Relaxed crystal structures

CuHgSCl (Pmc21), relaxed in r2SCAN+D4:
{"group": "P2_1ma", "cell": {"a": 9.968, "b": 4.011, "c": 8.861}, "sites": [["Cu", "2a", 0.066, 0, 0.3434], ["Cu", "2a", 0.4078, 0, 0.2594], ["Hg", "2b", 0.0214, 0.5, 0.0214], ["Hg", "2b", 0.2481, 0.5, 0.718], ["S", "2b", -0.0106, 0.5, 0.2883], ["S", "2b", 0.5101, 0.5, 0.2478], ["Cl", "2a", 0.2577, 0, 0.044], ["Cl", "2a", 0.2624, 0, 0.4683]]}

CuHgSeCl (Pmc21), relaxed in r2SCAN+D4:
{"group": "P2_1ma", "cell": {"a": 9.739, "b": 4.224, "c": 9.372}, "sites": [["Cu", "2a", 0.074, 0, 0.3332], ["Cu", "2a", 0.3486, 0, 0.2561], ["Hg", "2b", -0.0027, 0.5, 0.0123], ["Hg", "2b", 0.2271, 0.5, 0.7143], ["Se", "2b", -0.0142, 0.5, 0.279], ["Se", "2b", 0.4718, 0.5, 0.2529], ["Cl", "2a", 0.2316, 0, 0.0411], ["Cl", "2a", 0.2506, 0, 0.4849]]}

CuHgSBr (Pmc21), relaxed in r2SCAN+D4:
{"group": "P2_1ma", "cell": {"a": 10.136, "b": 4.047, "c": 9.194}, "sites": [["Cu", "2a", 0.06, 0, 0.3305], ["Cu", "2a", 0.4192, 0, 0.265], ["Hg", "2b", 0.0181, 0.5, 0.0174], ["Hg", "2b", 0.2488, 0.5, 0.723], ["S", "2b", -0.0129, 0.5, 0.2762], ["S", "2b", 0.5138, 0.5, 0.244], ["Br", "2a", 0.2586, 0, 0.0416], ["Br", "2a", 0.2603, 0, 0.4696]]}

CuHgSI (Pmc21), relaxed in r2SCAN+D4:
{"group": "P2_1ma", "cell": {"a": 10.371, "b": 4.113, "c": 9.656}, "sites": [["Cu", "2a", 0.055, 0, 0.3174], ["Cu", "2a", 0.4333, 0, 0.2688], ["Hg", "2b", 0.0182, 0.5, 0.0138], ["Hg", "2b", 0.2518, 0.5, 0.7256], ["S", "2b", -0.0138, 0.5, 0.2631], ["S", "2b", 0.5209, 0.5, 0.2385], ["I", "2a", 0.2615, 0, 0.0415], ["I", "2a", 0.2605, 0, 0.4694]]}

CuHgSCl (P2/m), relaxed in r2SCAN+D4:
{"group": "P2/m", "cell": {"a": 10.004, "b": 4.01, "c": 8.772, "beta": 91.17}, "sites": [["Cu", "2m", 0.0499, 0, 0.3435], ["Cu", "2m", 0.3942, 0, 0.2602], ["Hg", "1b", 0, 0.5, 0], ["Hg", "1e", 0.5, 0.5, 0], ["Hg", "2n", 0.2629, 0.5, 0.7166], ["S", "2n", -0.0234, 0.5, 0.2726], ["S", "2n", 0.4972, 0.5, 0.2697], ["Cl", "2m", 0.2428, 0, 0.0432], ["Cl", "2m", 0.2492, 0, 0.4683]]}

CuHgSCl (P2/m), relaxed in r2SCAN+D4:
{"group": "P2/m", "cell": {"a": 9.713, "b": 4.027, "c": 10.433, "beta": 120.37}, "sites": [["Cu", "2m", 0.4936, 0, 0.3631], ["Cu", "2m", 0.8125, 0, 0.2913], ["Hg", "2n", 0.287, 0.5, 0.0315], ["Hg", "2n", 0.1204, 0.5, 0.2629], ["S", "2n", 0.3847, 0.5, 0.2941], ["S", "2n", 0.1409, 0.5, -0.2351], ["Cl", "1a", 0, 0, 0], ["Cl", "1d", 0.5, 0, 0], ["Cl", "2m", 0.7632, 0, 0.4821]]}

CuHgSBr (Pmn21), relaxed in r2SCAN+D4:
{"group": "Pmn2_1", "cell": {"a": 3.916, "b": 8.841, "c": 5.663}, "sites": [["Cu", "2a", 0, -0.0371, 0.668], ["Hg", "2a", 0, 0.3547, -0.062], ["S", "2a", 0, 0.0914, 0.0016], ["Br", "2a", 0, 0.6404, -0.0484]]}
